Relaxed point defects in TiB2O5 (Pbcn)

Each is one defect in a periodic cell, named by the atoms that it adds and removes. Nearby atoms may have rearranged, and its site needn't be the most stable one. Unless it was free, the lattice is the bulk crystal's, which may come from another functional.

Ti in place of one B atom (B31O80Ti17, charge +1), relaxed in r2SCAN:
128
Lattice="6.4074 -9.8453 0 6.4074 9.8453 0 6.4074 0 10.5615" pbc="T T T"
O 8.541 -5.532 0.301
O 1.055 -0.596 0.303
O 7.441 -0.61 0.297
O 8.553 4.332 0.314
O 7.478 -7.639 0.592
O 2.128 -2.699 0.593
O 8.451 -2.75 0.604
O 7.506 2.218 0.602
B 7.467 -6.282 0.742
B 8.49 -1.393 0.733
B 2.132 -1.339 0.754
B 7.487 3.576 0.755
O 6.404 -5.628 1.315
Ti 9.572 -4.029 1.293
O 3.198 -0.694 1.334
O 9.565 -0.741 1.264
Ti 6.413 0.927 1.311
Ti 12.775 0.916 1.264
O 6.411 4.222 1.319
Ti 9.619 5.859 1.309
B 10.62 -1.395 1.831
B 5.329 -6.27 1.883
B 4.28 -1.337 1.888
B 5.337 3.571 1.868
O 4.295 -2.7 2.033
O 10.674 -2.743 1.997
O 5.318 2.214 2.021
O 11.712 2.214 2.023
O 5.364 -0.59 2.312
O 11.656 -0.619 2.292
O 4.26 4.326 2.302
O 10.677 4.341 2.33
O 13.717 0.455 2.89
O 7.504 0.585 2.912
O 8.536 5.496 2.94
O 8.581 -4.302 2.98
O 7.407 7.573 3.173
O 7.545 -2.197 3.266
O 8.513 2.717 3.263
O 8.393 -6.932 3.37
B 7.506 -3.552 3.421
B 8.548 1.356 3.376
B 7.45 6.218 3.374
Ti 12.695 -1.009 3.851
Ti 6.444 -0.905 3.95
O 9.624 0.713 3.943
Ti 9.672 -5.758 3.963
O 6.425 -4.192 3.977
O 3.448 0.647 4.028
Ti 9.61 4.015 3.954
O 6.403 5.575 3.993
Ti 8.213 -8.514 4.174
B 5.339 -3.539 4.516
B 4.484 1.405 4.501
B 10.683 1.368 4.511
O 10.781 -7.085 4.622
B 11.763 -3.621 4.592
O 5.322 -2.177 4.651
O 10.714 2.721 4.67
O 11.74 -2.263 4.766
O 5.569 0.699 4.933
O 10.678 -4.351 5.018
O 11.752 0.592 4.959
O 10.671 5.553 4.955
O 13.989 -0.422 5.413
O 7.502 -0.602 5.603
O 8.546 4.398 5.581
O 8.584 -5.528 5.654
O 13.89 2.211 5.815
O 8.522 -2.737 5.916
O 8.486 7.232 5.862
B 8.544 -1.376 6.043
B 14.99 -1.262 5.955
O 7.604 2.255 5.976
B 13.905 3.591 6.047
B 7.513 3.614 6.062
O 16.056 -0.633 6.545
O 12.823 -5.607 6.605
O 9.628 -0.73 6.594
Ti 6.503 0.949 6.63
O 12.832 4.213 6.614
Ti 9.587 5.909 6.571
Ti 9.594 -4.024 6.66
Ti 12.674 0.861 6.667
B 11.725 3.606 7.147
B 10.706 8.545 7.134
B 11.759 -6.27 7.172
B 10.677 -1.392 7.162
O 11.751 -7.631 7.296
O 11.707 2.23 7.291
O 10.68 7.187 7.283
O 10.702 -2.732 7.363
O 10.689 -5.523 7.633
O 5.372 -0.57 7.585
O 11.762 -0.617 7.569
O 10.662 4.353 7.57
O 14.953 -4.331 8.207
O 13.857 0.578 8.181
O 8.539 -4.368 8.264
O 7.498 0.568 8.273
O 7.495 -2.249 8.531
O 13.902 -2.223 8.534
O 14.913 2.691 8.487
B 14.929 1.336 8.633
O 8.519 2.696 8.564
B 13.887 -3.586 8.667
B 8.55 1.339 8.716
B 13.878 6.241 8.696
O 12.818 -4.238 9.23
Ti 6.407 -0.955 9.228
O 15.99 0.669 9.195
Ti 9.612 4.001 9.223
Ti 9.609 -5.879 9.253
Ti 12.811 -0.957 9.271
O 9.635 0.7 9.259
O 12.8 5.597 9.25
B 11.74 -3.605 9.797
B 17.062 1.302 9.776
B 10.707 1.36 9.806
B 11.726 6.254 9.802
O 11.712 -2.241 9.947
O 10.738 2.721 9.92
O 17.082 2.657 9.949
O 11.709 7.612 9.94
O 10.68 -4.364 10.244
O 18.125 0.543 10.219
O 11.774 0.593 10.226
O 10.65 5.503 10.23

B in place of one O atom (B33O79Ti16, charge +1), loosely relaxed in r2SCAN:
128
Lattice="6.4074 -9.8453 0 6.4074 9.8453 0 6.4074 0 10.5615" pbc="T T T"
O 8.531 -5.343 0.24
O 7.484 -0.552 0.304
O 1.116 -0.521 0.304
O 8.506 4.363 0.271
O 8.542 -2.652 0.614
O 7.511 2.227 0.621
O 8.491 7.172 0.61
B 7.459 3.587 0.731
B 2.165 -1.324 0.754
B 8.546 -1.296 0.76
B 7.508 -5.92 0.938
O 6.276 -5.288 1.056
Ti 9.649 -3.94 1.279
O 3.247 -0.703 1.312
Ti 6.419 0.926 1.31
O 6.367 4.218 1.28
Ti 9.575 5.848 1.279
O 9.608 -0.652 1.353
Ti 12.851 0.747 1.365
B 5.309 3.553 1.847
B 7.477 -7.271 1.914
B 5.437 -6.035 1.86
B 4.311 -1.379 1.869
O 4.289 -2.738 2.009
B 10.647 -1.304 1.962
O 5.306 2.201 2.022
O 10.692 -2.665 2.08
O 5.379 -0.628 2.311
O 12.377 2.568 2.269
O 4.224 4.303 2.285
O 10.64 4.285 2.261
O 11.682 -0.535 2.469
O 8.512 -4.416 2.891
O 8.526 5.458 2.914
O 7.473 0.557 2.951
O 8.428 -7.363 3.062
O 13.902 0.336 3.052
O 7.542 -2.263 3.257
O 8.513 2.67 3.254
O 7.436 7.548 3.252
B 8.537 -8.722 3.418
B 7.471 -3.62 3.355
B 8.53 1.312 3.41
B 7.445 6.19 3.366
Ti 9.621 -5.834 3.931
O 6.371 -4.261 3.874
Ti 6.439 -0.961 3.941
Ti 9.611 3.955 3.94
O 6.374 5.52 3.918
O 3.219 0.592 4.012
O 9.597 0.666 3.99
Ti 12.791 -1.018 4.055
B 11.733 -3.675 4.512
B 5.316 -3.604 4.475
B 4.283 1.293 4.518
O 10.612 -7.188 4.596
O 5.332 -2.249 4.644
B 10.672 1.304 4.565
O 10.699 2.669 4.666
O 11.729 -2.339 4.756
O 10.626 -4.422 4.899
O 5.375 0.592 4.947
O 10.663 5.486 4.924
O 11.727 0.54 5.021
O 8.502 -5.534 5.512
O 7.474 -0.596 5.589
O 8.542 4.333 5.561
O 13.864 -0.617 5.65
O 13.885 2.193 5.848
O 8.522 -2.713 5.868
O 7.52 2.219 5.898
O 8.535 7.132 5.881
B 8.54 -1.353 6.032
B 7.476 3.582 6.011
B 13.854 3.552 5.986
B 14.948 -1.362 6.07
O 12.79 -5.624 6.546
Ti 9.586 -4.008 6.589
O 9.61 -0.715 6.608
O 16.021 -0.711 6.629
Ti 6.422 0.932 6.582
Ti 12.813 0.915 6.625
O 12.793 4.206 6.565
Ti 9.62 5.84 6.576
B 11.726 -6.271 7.133
B 10.68 -1.365 7.174
B 11.732 3.565 7.161
B 10.693 8.484 7.17
O 11.718 -7.631 7.285
O 10.681 -2.73 7.312
O 11.732 2.21 7.341
O 10.724 7.125 7.301
O 10.646 -5.525 7.561
O 5.355 -0.59 7.603
O 11.748 -0.609 7.619
O 10.658 4.319 7.593
O 8.514 -4.338 8.183
O 14.931 -4.342 8.18
O 7.49 0.583 8.211
O 13.908 0.572 8.24
O 7.525 -2.192 8.524
O 13.918 -2.215 8.518
O 14.934 2.696 8.516
B 13.857 -3.579 8.61
O 8.458 2.712 8.611
B 13.881 6.292 8.645
B 14.972 1.339 8.677
B 8.542 1.352 8.675
O 12.748 -4.21 9.113
Ti 9.594 -5.835 9.218
Ti 6.418 -0.897 9.202
Ti 12.826 -0.932 9.24
O 9.629 0.719 9.221
O 16.066 0.722 9.247
Ti 9.585 4.028 9.226
O 12.802 5.66 9.204
B 11.709 -3.566 9.744
B 10.696 1.377 9.796
B 17.123 1.405 9.802
B 11.751 6.316 9.787
O 10.69 -7.089 9.989
O 11.743 -2.214 9.963
O 10.677 2.736 9.962
O 11.753 7.676 9.963
O 10.606 -4.288 10.169
O 11.764 0.617 10.235
O 18.239 0.704 10.233
O 10.684 5.562 10.228

B in place of one O atom (B33O79Ti16, charge +3), loosely relaxed in r2SCAN:
128
Lattice="6.4074 -9.8453 0 6.4074 9.8453 0 6.4074 0 10.5615" pbc="T T T"
B 5.697 -6.723 0.325
O 7.472 -0.613 0.31
O 8.627 4.293 0.339
O 6.968 -7.369 0.449
O 1.029 -0.542 0.375
O 8.647 -5.691 0.475
O 8.504 -2.758 0.615
O 7.546 2.195 0.614
O 8.486 7.161 0.651
B 8.504 -1.39 0.772
B 2.104 -1.322 0.796
B 7.531 3.546 0.774
B 8.11 -6.778 1.077
Ti 9.599 -4.04 1.297
O 3.188 -0.674 1.336
Ti 6.43 0.92 1.325
O 6.472 4.219 1.33
O 9.576 -0.77 1.376
Ti 9.588 5.884 1.379
Ti 12.544 0.639 1.453
B 11.385 3.385 1.789
B 4.282 -1.323 1.874
B 5.4 3.584 1.905
O 4.302 -2.684 2.016
B 10.586 -1.452 1.984
O 5.351 2.231 2.04
O 11.476 2.036 2.134
O 8.651 -7.331 2.233
O 10.628 -2.788 2.17
O 5.353 -0.578 2.311
O 11.69 -0.702 2.414
O 10.654 4.324 2.399
O 4.346 4.37 2.375
B 8.588 -8.551 2.941
O 13.811 0.605 2.868
O 8.5 -4.437 2.958
O 7.493 0.567 2.953
O 8.569 5.544 2.998
O 7.514 -2.264 3.259
O 8.531 2.694 3.292
O 7.536 7.679 3.316
B 7.454 -3.619 3.412
B 8.549 1.327 3.423
B 7.522 6.314 3.439
O 3.179 0.81 3.714
Ti 6.411 -0.946 3.938
Ti 9.77 -5.6 4.013
O 6.37 -4.25 3.958
O 9.622 0.683 4
O 6.44 5.667 3.992
Ti 12.878 -0.908 4.103
Ti 9.586 3.978 4.062
B 4.236 1.386 4.386
B 5.313 -3.582 4.543
O 10.564 -7.101 4.59
B 11.814 -3.516 4.569
B 10.682 1.339 4.579
O 5.318 -2.219 4.669
O 11.782 -2.183 4.796
O 10.674 2.694 4.766
O 5.278 0.642 4.892
O 10.71 -4.271 4.986
O 11.788 0.608 4.989
O 10.658 5.52 5.011
O 8.565 -5.426 5.552
O 7.444 -0.539 5.584
O 13.936 -0.525 5.636
O 8.535 4.364 5.664
O 13.925 2.302 5.833
O 8.519 -2.636 5.903
O 7.47 2.25 5.917
O 8.514 7.175 5.948
B 8.529 -1.263 6.034
B 13.904 3.657 6.002
B 14.982 -1.317 6.089
B 7.465 3.607 6.088
O 12.794 -5.589 6.639
Ti 9.6 -3.885 6.627
O 16.057 -0.672 6.63
O 9.607 -0.621 6.595
Ti 6.353 0.96 6.556
Ti 12.865 1.014 6.627
O 12.853 4.299 6.613
Ti 9.608 5.884 6.64
B 11.707 -6.237 7.162
B 10.686 -1.256 7.163
B 11.791 3.64 7.185
B 10.708 8.51 7.193
O 11.64 -7.597 7.254
O 10.681 -2.627 7.329
O 11.793 2.283 7.348
O 10.721 7.156 7.35
O 10.664 -5.445 7.622
O 5.365 -0.567 7.627
O 11.772 -0.526 7.594
O 10.706 4.369 7.634
O 7.44 0.615 8.23
O 8.554 -4.305 8.276
O 14.972 -4.34 8.307
O 13.934 0.661 8.26
O 7.529 -2.209 8.543
O 8.527 2.706 8.534
O 13.89 -2.229 8.552
O 15.007 2.789 8.597
B 13.91 -3.582 8.75
B 8.537 1.341 8.651
B 14.981 1.424 8.702
B 13.868 6.293 8.717
Ti 9.563 -5.663 9.209
Ti 6.436 -0.928 9.217
Ti 12.811 -0.916 9.231
O 9.599 0.692 9.244
O 16.096 0.826 9.247
Ti 9.65 3.977 9.209
O 12.818 5.631 9.271
O 12.855 -4.226 9.375
B 17.225 1.354 9.736
B 11.754 -3.55 9.846
B 10.695 1.325 9.795
B 11.739 6.285 9.83
O 11.14 -7.111 9.891
O 11.694 -2.195 9.935
O 10.713 2.688 9.942
O 11.743 7.641 9.977
O 11.758 0.576 10.25
O 10.681 -4.33 10.272
O 18.148 0.511 10.282
O 10.673 5.514 10.265

B in place of one O atom (B33O79Ti16, charge +5), loosely relaxed in r2SCAN:
128
Lattice="6.4074 -9.8453 0 6.4074 9.8453 0 6.4074 0 10.5615" pbc="T T T"
O 8.627 -5.475 0.157
O 7.443 -0.605 0.336
O 8.569 4.357 0.31
B 5.405 -7.031 0.404
O 1.132 -0.549 0.381
O 2.206 -2.686 0.536
O 8.487 -2.737 0.641
O 7.58 2.217 0.693
B 8.479 -1.376 0.787
B 2.237 -1.349 0.776
B 7.504 3.577 0.78
O 6.424 4.23 1.316
Ti 9.704 5.869 1.254
Ti 9.528 -4.033 1.388
O 3.265 -0.693 1.363
O 9.557 -0.735 1.378
Ti 6.433 0.931 1.36
Ti 12.759 0.435 1.469
O 11.834 2.32 1.746
B 4.348 -1.342 1.918
B 5.339 3.582 1.866
O 4.35 -2.72 2.011
B 10.56 -1.437 1.958
O 5.305 2.222 1.987
O 10.639 -2.757 2.143
O 4.254 4.331 2.293
O 5.395 -0.595 2.374
O 11.661 -0.644 2.42
O 10.656 4.287 2.375
B 11.239 3.132 2.719
O 8.498 -4.385 2.945
O 13.858 0.602 2.922
O 8.541 5.574 2.903
O 7.452 0.618 3.045
O 8.508 -7.163 3.204
O 7.444 7.666 3.17
O 7.513 -2.241 3.315
B 7.427 6.313 3.317
B 8.563 -8.494 3.398
B 7.452 -3.601 3.413
O 8.449 2.76 3.403
B 8.471 1.386 3.518
Ti 9.627 -5.888 3.943
O 6.361 -4.264 3.913
O 6.408 5.614 3.891
Ti 6.415 -0.964 4.027
O 3.182 0.669 3.98
O 11.025 2.678 4.008
Ti 9.366 4.214 3.958
O 9.583 0.768 4.073
Ti 12.843 -0.99 4.155
B 10.779 1.306 4.378
B 5.308 -3.611 4.496
B 11.757 -3.63 4.52
B 4.264 1.315 4.55
O 10.705 -7.169 4.654
O 5.287 -2.26 4.678
O 11.779 -2.275 4.779
O 10.688 -4.368 4.937
O 11.796 0.586 4.912
O 10.64 5.457 4.939
O 5.327 0.575 5.031
O 8.6 -5.515 5.581
O 8.54 4.352 5.647
O 7.448 -0.574 5.674
O 13.907 -0.567 5.655
O 8.542 -2.68 5.89
O 13.962 2.206 5.934
O 8.573 7.185 5.869
O 7.551 2.237 6.026
B 13.954 3.574 6.027
B 8.538 -1.318 6.084
B 14.995 -1.312 6.087
B 7.463 3.591 6.107
Ti 9.65 -3.954 6.541
O 12.792 -5.602 6.624
Ti 12.835 0.946 6.633
Ti 6.385 0.951 6.619
O 12.878 4.236 6.578
Ti 9.653 5.928 6.612
O 9.605 -0.675 6.657
O 16.038 -0.656 6.672
O 11.624 2.246 7.089
B 11.78 3.595 7.052
B 11.724 -6.256 7.2
B 10.689 -1.325 7.19
B 10.7 8.536 7.217
O 10.72 -2.694 7.305
O 11.708 -7.61 7.371
O 10.751 7.179 7.351
O 10.735 4.377 7.535
O 11.767 -0.566 7.617
O 10.672 -5.492 7.659
O 5.356 -0.543 7.677
O 8.562 -4.308 8.242
O 13.851 0.645 8.27
O 8.659 5.537 8.251
O 7.455 0.697 8.369
O 7.529 -2.182 8.484
O 13.967 -2.189 8.54
O 14.994 2.705 8.586
B 13.984 -3.543 8.685
B 14.936 1.344 8.715
B 13.908 6.31 8.675
B 8.508 1.413 8.837
O 8.382 2.836 9.02
Ti 9.491 -5.707 9.171
O 12.92 -4.227 9.238
Ti 6.463 -0.906 9.177
O 9.651 0.823 9.249
Ti 12.808 -0.944 9.252
O 15.998 0.661 9.285
Ti 9.993 4.217 9.255
O 12.862 5.679 9.281
B 11.812 -3.615 9.77
B 10.793 1.403 9.772
O 10.911 2.777 9.815
O 11.723 -2.266 9.915
B 17.03 1.225 9.907
B 11.849 6.358 9.902
B 14.196 -6.33 10.115
O 11.848 7.702 10.084
O 10.78 -4.441 10.247
O 17.076 2.619 10.207
O 11.783 0.602 10.257
O 10.762 5.601 10.313
O 18.156 0.566 10.363
O 12.961 -6.662 10.486

B in place of one O atom (B33O79Ti16, charge -1), loosely relaxed in r2SCAN:
128
Lattice="6.4074 -9.8453 0 6.4074 9.8453 0 6.4074 0 10.5615" pbc="T T T"
O 1.05 -0.685 0.299
O 7.47 -0.575 0.299
O 8.574 4.308 0.328
O 8.593 -5.376 0.391
O 8.52 -2.676 0.639
O 7.51 2.205 0.616
O 8.546 7.085 0.589
B 7.431 -6.078 0.693
B 8.55 -1.32 0.748
B 2.128 -1.404 0.75
B 7.5 3.562 0.768
Ti 6.569 -8.812 1.12
O 3.195 -0.746 1.322
O 9.629 -0.657 1.278
Ti 6.401 0.919 1.309
O 6.43 4.217 1.331
Ti 9.633 5.819 1.323
O 6.457 -5.487 1.44
Ti 9.618 -3.953 1.405
B 10.721 -1.285 1.838
B 5.394 -6.224 1.926
B 4.282 -1.369 1.882
B 5.346 3.584 1.896
O 4.321 -2.728 2.026
O 10.729 -2.641 2.026
O 5.312 2.222 2.021
O 11.841 2.281 1.987
O 5.342 -0.595 2.319
O 11.793 -0.534 2.25
O 10.686 4.337 2.347
O 4.301 4.358 2.349
O 13.95 0.608 2.928
O 8.575 -4.293 3.029
O 7.468 0.582 2.95
O 8.554 5.501 2.95
O 8.579 -7.124 3.234
O 7.529 7.63 3.194
O 7.498 -2.196 3.285
O 8.498 2.703 3.263
B 8.595 -8.49 3.374
B 8.536 1.343 3.383
B 7.493 6.28 3.381
B 7.494 -3.549 3.456
Ti 12.842 -0.872 3.828
O 9.626 0.702 3.919
Ti 9.609 4 3.949
Ti 9.633 -5.832 3.986
O 6.42 -4.199 4.017
Ti 6.398 -0.898 3.974
O 3.267 0.725 3.958
O 6.42 5.654 3.964
B 5.324 -3.558 4.541
B 11.755 -3.522 4.516
B 10.706 1.348 4.475
B 4.326 1.372 4.545
O 11.743 -2.166 4.621
O 10.707 2.705 4.642
O 10.742 -7.115 4.712
O 5.289 -2.198 4.672
O 11.777 0.596 4.906
O 10.695 -4.293 4.978
O 5.395 0.615 4.984
O 10.665 5.516 4.961
O 13.89 -0.58 5.546
O 8.541 -5.51 5.622
O 7.486 -0.587 5.603
O 8.537 4.343 5.58
O 8.516 -2.714 5.898
O 13.919 2.212 5.894
O 8.494 7.131 5.88
B 8.549 -1.357 6.036
B 14.938 -1.35 5.996
O 7.584 2.212 6.003
B 7.494 3.569 6.051
B 13.884 3.568 6.055
O 12.81 -5.639 6.586
Ti 9.617 -4.009 6.602
O 9.632 -0.713 6.581
O 16.028 -0.723 6.553
Ti 12.821 0.892 6.55
O 12.788 4.191 6.614
Ti 9.588 5.832 6.58
Ti 6.463 0.899 6.66
B 10.7 -1.362 7.148
B 11.706 3.516 7.135
B 10.687 8.472 7.123
B 11.742 -6.293 7.159
O 11.749 -7.646 7.329
O 10.711 -2.717 7.313
O 11.692 2.162 7.253
O 10.685 7.113 7.295
O 10.675 -5.535 7.597
O 5.35 -0.629 7.562
O 11.769 -0.607 7.585
O 10.615 4.253 7.577
O 8.557 -4.361 8.243
O 14.954 -4.358 8.237
O 13.857 0.568 8.203
O 7.447 0.533 8.302
O 7.482 -2.257 8.515
O 13.928 -2.23 8.545
O 14.89 2.692 8.53
B 14.919 1.332 8.644
B 13.899 -3.585 8.689
B 13.897 6.24 8.68
O 8.231 2.728 9.117
Ti 9.614 -5.883 9.236
Ti 6.362 -0.97 9.24
Ti 12.817 -0.928 9.226
O 15.992 0.665 9.175
B 8.31 1.251 9.159
O 12.826 -4.233 9.251
Ti 9.7 4.107 9.317
O 12.83 5.582 9.26
O 9.566 0.684 9.364
B 17.082 1.287 9.74
B 11.743 -3.586 9.802
B 10.672 1.335 9.819
B 11.767 6.237 9.823
O 10.691 -7.197 9.902
O 11.72 -2.227 9.934
O 10.738 2.7 9.903
O 11.684 7.578 9.95
O 18.123 0.504 10.148
O 10.694 -4.363 10.247
O 11.76 0.579 10.231
B 13.926 -7.471 10.326
O 10.703 5.479 10.293

B in place of one O atom (B33O79Ti16, charge +2, atomic moments summing to 0.8 μB), loosely relaxed in r2SCAN:
128
Lattice="6.4074 -9.8453 0 6.4074 9.8453 0 6.4074 0 10.5615" pbc="T T T"
O 8.532 -5.34 0.213
O 7.483 -0.56 0.301
O 1.097 -0.507 0.338
O 8.5 4.364 0.264
O 8.54 -2.664 0.617
O 7.513 2.224 0.623
O 8.476 7.18 0.61
B 7.455 3.584 0.729
B 2.158 -1.323 0.773
B 8.537 -1.307 0.76
B 7.517 -5.879 0.918
O 6.255 -5.323 0.995
Ti 9.65 -3.951 1.275
O 3.235 -0.699 1.33
Ti 6.417 0.921 1.305
O 6.365 4.215 1.282
Ti 9.57 5.852 1.262
O 9.602 -0.664 1.357
Ti 12.753 0.644 1.375
B 5.421 -6.057 1.815
B 5.311 3.545 1.848
B 4.31 -1.382 1.869
O 4.289 -2.744 1.991
B 10.628 -1.329 1.959
O 5.299 2.194 2.019
B 7.463 -7.086 2.079
O 10.687 -2.679 2.098
O 10.641 4.235 2.235
O 5.377 -0.636 2.313
O 12.424 2.546 2.276
O 4.224 4.296 2.294
O 11.689 -0.559 2.447
O 8.512 -4.437 2.889
O 7.473 0.545 2.948
O 8.541 5.462 2.907
O 13.886 0.375 3.01
O 8.417 -7.349 3.084
O 7.55 -2.275 3.26
O 8.509 2.659 3.262
O 7.453 7.56 3.258
B 8.522 -8.718 3.433
B 7.472 -3.63 3.353
B 8.529 1.299 3.408
B 7.468 6.197 3.364
O 6.366 -4.276 3.851
Ti 6.439 -0.973 3.943
O 6.394 5.532 3.919
Ti 9.685 -5.774 3.979
O 3.198 0.604 4.025
O 9.604 0.654 3.978
Ti 9.599 3.949 3.952
Ti 12.819 -1.02 4.088
B 11.767 -3.662 4.523
B 5.316 -3.615 4.462
B 4.279 1.295 4.524
O 10.619 -7.184 4.601
O 5.334 -2.261 4.635
B 10.674 1.296 4.559
O 10.706 2.661 4.654
O 11.75 -2.327 4.774
O 10.656 -4.402 4.921
O 5.366 0.588 4.949
O 10.664 5.475 4.913
O 11.738 0.535 5.007
O 8.515 -5.525 5.506
O 7.468 -0.596 5.589
O 13.881 -0.604 5.641
O 8.542 4.332 5.559
O 13.883 2.205 5.829
O 8.532 -2.707 5.869
O 7.52 2.218 5.901
O 8.539 7.138 5.873
B 8.54 -1.344 6.029
B 7.473 3.582 6.011
B 13.861 3.562 5.98
B 14.96 -1.359 6.07
O 12.787 -5.622 6.541
Ti 9.587 -3.989 6.622
O 9.607 -0.7 6.604
O 16.027 -0.709 6.631
Ti 6.421 0.933 6.581
Ti 12.813 0.928 6.631
O 12.803 4.218 6.559
Ti 9.623 5.842 6.565
B 11.727 -6.269 7.136
B 10.676 -1.344 7.177
B 11.743 3.578 7.154
B 10.694 8.478 7.171
O 11.72 -7.629 7.29
O 10.676 -2.71 7.33
O 11.739 2.224 7.338
O 10.729 7.122 7.298
O 10.648 -5.519 7.564
O 5.354 -0.595 7.609
O 11.75 -0.593 7.61
O 10.664 4.327 7.585
O 8.51 -4.344 8.188
O 14.931 -4.345 8.167
O 7.481 0.581 8.225
O 13.908 0.572 8.231
O 7.522 -2.201 8.518
O 13.918 -2.216 8.51
O 14.942 2.691 8.507
B 13.855 -3.58 8.597
O 8.46 2.708 8.603
B 13.874 6.281 8.646
B 8.543 1.347 8.673
B 14.969 1.335 8.672
O 12.743 -4.209 9.097
Ti 9.587 -5.835 9.213
Ti 6.421 -0.913 9.178
Ti 12.826 -0.932 9.232
O 9.622 0.714 9.232
Ti 9.599 4.023 9.198
O 12.798 5.652 9.205
O 16.058 0.718 9.256
B 11.703 -3.564 9.725
B 10.696 1.373 9.796
B 17.099 1.407 9.819
B 11.751 6.312 9.791
O 11.738 -2.213 9.949
O 10.673 2.735 9.956
O 17.093 2.753 10.01
O 11.761 7.673 9.972
O 10.602 -4.288 10.158
O 11.765 0.617 10.232
O 10.682 5.56 10.228
O 18.213 0.698 10.275

B in place of one O atom (B33O79Ti16, charge +4, atomic moments summing to 0.9 μB), loosely relaxed in r2SCAN:
128
Lattice="6.4074 -9.8453 0 6.4074 9.8453 0 6.4074 0 10.5615" pbc="T T T"
O 8.605 -5.47 0.152
O 7.444 -0.597 0.334
O 1.174 -0.533 0.334
O 8.566 4.351 0.313
B 5.398 -7.057 0.383
O 2.226 -2.685 0.516
O 8.499 -2.721 0.634
B 2.249 -1.338 0.74
O 7.57 2.215 0.693
B 8.494 -1.359 0.785
B 7.5 3.574 0.78
O 6.42 4.229 1.314
Ti 9.698 5.871 1.255
Ti 9.552 -4.002 1.4
O 3.28 -0.699 1.351
O 9.554 -0.702 1.378
Ti 6.426 0.923 1.361
Ti 12.83 0.493 1.466
O 11.828 2.343 1.738
B 4.348 -1.352 1.919
B 5.333 3.583 1.866
O 4.348 -2.728 2.024
B 10.576 -1.371 1.983
O 5.306 2.221 1.988
O 10.629 -2.718 2.136
O 4.251 4.331 2.29
O 5.397 -0.603 2.375
O 10.649 4.3 2.381
O 11.629 -0.592 2.474
B 11.223 3.134 2.708
O 8.501 -4.382 2.947
O 8.532 5.558 2.895
O 7.446 0.618 3.043
O 13.882 0.54 3.086
O 7.437 7.64 3.129
O 8.531 -7.194 3.23
O 7.523 -2.239 3.32
B 7.413 6.302 3.309
B 7.459 -3.598 3.417
O 8.438 2.763 3.405
B 8.559 -8.535 3.472
B 8.46 1.39 3.522
Ti 9.622 -5.898 3.938
O 6.365 -4.26 3.918
O 6.408 5.598 3.902
Ti 6.418 -0.967 4.025
O 3.226 0.668 4.028
O 11.011 2.67 3.998
Ti 9.362 4.225 3.955
Ti 12.841 -0.968 4.067
O 9.557 0.772 4.093
B 10.763 1.299 4.384
B 5.31 -3.606 4.497
B 11.767 -3.618 4.536
B 4.3 1.332 4.561
O 10.74 -7.151 4.656
O 5.292 -2.255 4.682
O 11.808 -2.279 4.785
O 10.688 -4.365 4.942
O 10.644 5.462 4.937
O 5.372 0.594 5.029
O 11.758 0.588 4.953
O 8.596 -5.528 5.585
O 8.543 4.351 5.647
O 7.458 -0.586 5.67
O 13.875 -0.568 5.671
O 8.537 -2.695 5.896
O 13.954 2.201 5.935
O 8.575 7.195 5.863
O 7.571 2.238 6.039
B 13.947 3.565 6.032
B 8.541 -1.335 6.09
B 14.97 -1.295 6.08
B 7.469 3.589 6.111
Ti 9.659 -3.965 6.535
O 12.798 -5.603 6.628
Ti 6.409 0.943 6.635
Ti 12.818 0.932 6.617
O 12.874 4.233 6.585
Ti 9.648 5.937 6.602
O 9.606 -0.692 6.66
O 16.026 -0.647 6.665
O 11.618 2.244 7.103
B 11.776 3.589 7.065
B 11.729 -6.263 7.196
B 10.69 -1.34 7.193
B 10.692 8.55 7.205
O 10.722 -2.707 7.313
O 10.74 7.19 7.346
O 11.717 -7.616 7.365
O 10.731 4.378 7.541
O 11.757 -0.576 7.633
O 10.671 -5.505 7.656
O 5.357 -0.542 7.657
O 8.564 -4.306 8.25
O 8.654 5.541 8.247
O 13.826 0.65 8.275
O 7.477 0.687 8.345
O 7.511 -2.181 8.49
O 13.964 -2.187 8.537
O 14.98 2.708 8.58
B 13.98 -3.54 8.681
B 14.919 1.344 8.705
B 13.907 6.317 8.679
B 8.52 1.405 8.822
O 8.39 2.828 9.007
Ti 9.489 -5.714 9.175
O 12.914 -4.226 9.228
Ti 6.435 -0.892 9.206
O 9.666 0.821 9.233
Ti 12.808 -0.943 9.255
O 15.979 0.656 9.252
Ti 9.987 4.223 9.257
O 12.864 5.67 9.285
B 11.81 -3.615 9.769
B 10.797 1.406 9.769
O 10.904 2.779 9.822
O 11.723 -2.267 9.922
B 17.035 1.201 9.865
B 11.851 6.35 9.901
B 14.192 -6.334 10.1
O 11.836 7.689 10.086
O 10.785 -4.445 10.249
O 17.06 2.605 10.194
O 18.148 0.543 10.275
O 11.784 0.604 10.258
O 10.76 5.595 10.317
O 12.948 -6.669 10.441
